Relaxed structures from a DFT study of CH3CO adsorbed on Al-terminated RuAl(100)

They can include metastable forms and reference structures, such as a clean host or a free molecule. Learned potentials proposed many of the starting structures, and made any amorphous part.

A slab (Al48C2H3ORu36), relaxed in rev-vdW-DF2 with the first 48 atoms held:
90
Lattice="10.7907 0 0 -4.1503 9.9606 0 0 0 25" pbc="T T F"
Al 0 0 6
Al 4.15 0.83 6
Al 8.3 1.66 6
Al 1.66 2.49 6
Al 5.81 3.32 6
Al -0.83 4.15 6
Al 3.32 4.98 6
Al 7.471 5.81 6
Al 0.83 6.64 6
Al 4.98 7.471 6
Al -1.66 8.3 6
Al 2.49 9.131 6
Ru 2.075 0.415 7.496
Ru 6.225 1.245 7.496
Ru -0.415 2.075 7.496
Ru 3.735 2.905 7.496
Ru 7.886 3.735 7.496
Ru 1.245 4.565 7.496
Ru 5.395 5.395 7.496
Ru -1.245 6.225 7.496
Ru 2.905 7.056 7.496
Ru 7.055 7.886 7.496
Ru 0.415 8.716 7.496
Ru 4.565 9.546 7.496
Al 0 0 8.993
Al 4.15 0.83 8.993
Al 8.3 1.66 8.993
Al 1.66 2.49 8.993
Al 5.81 3.32 8.993
Al -0.83 4.15 8.993
Al 3.32 4.98 8.993
Al 7.471 5.81 8.993
Al 0.83 6.64 8.993
Al 4.98 7.471 8.993
Al -1.66 8.3 8.993
Al 2.49 9.131 8.993
Ru 2.075 0.415 10.489
Ru 6.225 1.245 10.489
Ru -0.415 2.075 10.489
Ru 3.735 2.905 10.489
Ru 7.886 3.735 10.489
Ru 1.245 4.565 10.489
Ru 5.395 5.395 10.489
Ru -1.245 6.225 10.489
Ru 2.905 7.056 10.489
Ru 7.055 7.886 10.489
Ru 0.415 8.716 10.489
Ru 4.565 9.546 10.489
Al 4.154 0.836 11.969
Al 8.296 1.655 11.968
Al 1.668 2.502 11.979
Al 5.798 3.317 11.973
Al -0.827 4.156 11.968
Al 3.315 4.973 11.978
Al 7.467 5.824 11.973
Al 0.832 6.628 11.973
Al 4.983 7.474 11.976
Al -1.663 8.294 11.968
Al 2.504 9.133 11.973
Al 6.634 9.951 11.98
Ru 2.064 0.421 13.482
Ru 6.227 1.244 13.53
Ru -0.405 2.067 13.481
Ru 7.874 3.742 13.518
Ru 5.392 5.396 13.53
Ru -1.247 6.227 13.53
Ru 2.907 7.053 13.53
Ru 0.426 8.708 13.518
Ru 3.714 2.898 13.562
Ru 1.246 4.543 13.563
Ru 7.05 7.912 13.555
Ru 4.591 9.551 13.554
Al 4.128 0.814 14.776
Al 8.331 1.672 14.781
Al 5.799 3.314 14.794
Al -0.837 4.124 14.775
Al 3.318 4.977 14.81
Al 7.469 5.825 14.791
Al 0.828 6.628 14.794
Al 4.981 7.472 14.807
Al -1.661 8.334 14.781
Al 2.505 9.135 14.791
Al 1.634 2.449 14.937
Al 0.024 0.037 14.98
C 0.54 0.829 16.819
O 1.258 1.895 16.753
C 0.217 0.366 18.205
H 9.916 0.248 18.306
H -3.514 9.316 18.349
H 0.601 1.044 18.981

A slab (Al48C2H3ORu36), relaxed in rev-vdW-DF2 with the first 48 atoms held:
90
Lattice="10.7907 0 0 -4.1503 9.9606 0 0 0 25" pbc="T T F"
Al 0 0 6
Al 4.15 0.83 6
Al 8.3 1.66 6
Al 1.66 2.49 6
Al 5.81 3.32 6
Al -0.83 4.15 6
Al 3.32 4.98 6
Al 7.471 5.81 6
Al 0.83 6.64 6
Al 4.98 7.471 6
Al -1.66 8.3 6
Al 2.49 9.131 6
Ru 2.075 0.415 7.496
Ru 6.225 1.245 7.496
Ru -0.415 2.075 7.496
Ru 3.735 2.905 7.496
Ru 7.886 3.735 7.496
Ru 1.245 4.565 7.496
Ru 5.395 5.395 7.496
Ru -1.245 6.225 7.496
Ru 2.905 7.056 7.496
Ru 7.055 7.886 7.496
Ru 0.415 8.716 7.496
Ru 4.565 9.546 7.496
Al 0 0 8.993
Al 4.15 0.83 8.993
Al 8.3 1.66 8.993
Al 1.66 2.49 8.993
Al 5.81 3.32 8.993
Al -0.83 4.15 8.993
Al 3.32 4.98 8.993
Al 7.471 5.81 8.993
Al 0.83 6.64 8.993
Al 4.98 7.471 8.993
Al -1.66 8.3 8.993
Al 2.49 9.131 8.993
Ru 2.075 0.415 10.489
Ru 6.225 1.245 10.489
Ru -0.415 2.075 10.489
Ru 3.735 2.905 10.489
Ru 7.886 3.735 10.489
Ru 1.245 4.565 10.489
Ru 5.395 5.395 10.489
Ru -1.245 6.225 10.489
Ru 2.905 7.056 10.489
Ru 7.055 7.886 10.489
Ru 0.415 8.716 10.489
Ru 4.565 9.546 10.489
Al 4.154 0.835 11.968
Al 8.296 1.655 11.968
Al 1.668 2.502 11.979
Al 5.798 3.317 11.973
Al -0.827 4.156 11.969
Al 3.316 4.973 11.978
Al 7.467 5.824 11.973
Al 0.832 6.628 11.973
Al 4.983 7.474 11.976
Al -1.663 8.294 11.968
Al 2.504 9.133 11.973
Al 6.634 9.951 11.98
Ru 2.064 0.421 13.482
Ru 6.228 1.244 13.53
Ru -0.405 2.067 13.481
Ru 7.874 3.742 13.518
Ru 5.392 5.396 13.53
Ru -1.246 6.227 13.53
Ru 2.907 7.053 13.53
Ru 0.426 8.708 13.518
Ru 3.714 2.898 13.562
Ru 1.246 4.543 13.563
Ru 7.05 7.912 13.555
Ru 4.592 9.551 13.555
Al 4.128 0.814 14.775
Al 8.331 1.672 14.781
Al 5.799 3.314 14.794
Al -0.836 4.124 14.776
Al 3.318 4.977 14.81
Al 7.469 5.825 14.791
Al 0.829 6.628 14.794
Al 4.981 7.472 14.807
Al -1.661 8.333 14.781
Al 2.505 9.135 14.791
Al 1.634 2.45 14.936
Al 0.025 0.037 14.981
C 0.545 0.829 16.82
O 1.26 1.897 16.752
C 0.222 0.367 18.206
H 9.916 0.331 18.326
H -3.584 9.287 18.331
H 0.663 1.009 18.982

A slab (Al48C2H3ORu36), relaxed in rev-vdW-DF2 with the first 48 atoms held:
90
Lattice="10.7907 0 0 -4.1503 9.9606 0 0 0 25" pbc="T T F"
Al 0 0 6
Al 4.15 0.83 6
Al 8.3 1.66 6
Al 1.66 2.49 6
Al 5.81 3.32 6
Al -0.83 4.15 6
Al 3.32 4.98 6
Al 7.471 5.81 6
Al 0.83 6.64 6
Al 4.98 7.471 6
Al -1.66 8.3 6
Al 2.49 9.131 6
Ru 2.075 0.415 7.496
Ru 6.225 1.245 7.496
Ru -0.415 2.075 7.496
Ru 3.735 2.905 7.496
Ru 7.886 3.735 7.496
Ru 1.245 4.565 7.496
Ru 5.395 5.395 7.496
Ru -1.245 6.225 7.496
Ru 2.905 7.056 7.496
Ru 7.055 7.886 7.496
Ru 0.415 8.716 7.496
Ru 4.565 9.546 7.496
Al 0 0 8.993
Al 4.15 0.83 8.993
Al 8.3 1.66 8.993
Al 1.66 2.49 8.993
Al 5.81 3.32 8.993
Al -0.83 4.15 8.993
Al 3.32 4.98 8.993
Al 7.471 5.81 8.993
Al 0.83 6.64 8.993
Al 4.98 7.471 8.993
Al -1.66 8.3 8.993
Al 2.49 9.131 8.993
Ru 2.075 0.415 10.489
Ru 6.225 1.245 10.489
Ru -0.415 2.075 10.489
Ru 3.735 2.905 10.489
Ru 7.886 3.735 10.489
Ru 1.245 4.565 10.489
Ru 5.395 5.395 10.489
Ru -1.245 6.225 10.489
Ru 2.905 7.056 10.489
Ru 7.055 7.886 10.489
Ru 0.415 8.716 10.489
Ru 4.565 9.546 10.489
Al 0.003 0.01 11.982
Al 4.156 0.801 11.98
Al 8.307 1.666 11.983
Al 1.671 2.42 11.967
Al 5.839 3.326 11.98
Al -0.903 4.133 11.956
Al 3.389 4.997 11.967
Al 7.441 5.802 11.977
Al 0.818 6.714 11.956
Al 4.972 7.463 11.982
Al -1.664 8.331 11.977
Al 2.487 9.122 11.984
Ru 1.239 4.569 13.243
Ru 3.738 2.903 13.464
Ru -1.249 6.228 13.471
Ru 7.047 7.891 13.533
Ru 4.564 9.546 13.534
Ru 2.075 0.438 13.577
Ru 6.233 1.24 13.55
Ru -0.374 2.14 13.581
Ru 7.904 3.744 13.576
Ru 5.374 5.386 13.577
Ru 2.861 6.992 13.581
Ru 0.415 8.695 13.576
Al -0.001 0.025 14.797
Al 4.147 0.846 14.799
Al 8.33 1.67 14.802
Al 5.795 3.317 14.799
Al 7.482 5.82 14.794
Al 4.957 7.462 14.797
Al -1.665 8.286 14.794
Al 2.492 9.1 14.802
Al 1.706 2.582 14.945
Al -0.752 4.227 14.88
Al 3.253 4.902 14.944
Al 0.789 6.538 14.881
O 0.564 5.019 16.026
C 1.84 4.168 16.266
C 2.024 4.044 17.758
H 2.926 3.444 17.974
H 1.168 3.544 18.247
H 2.154 5.027 18.248
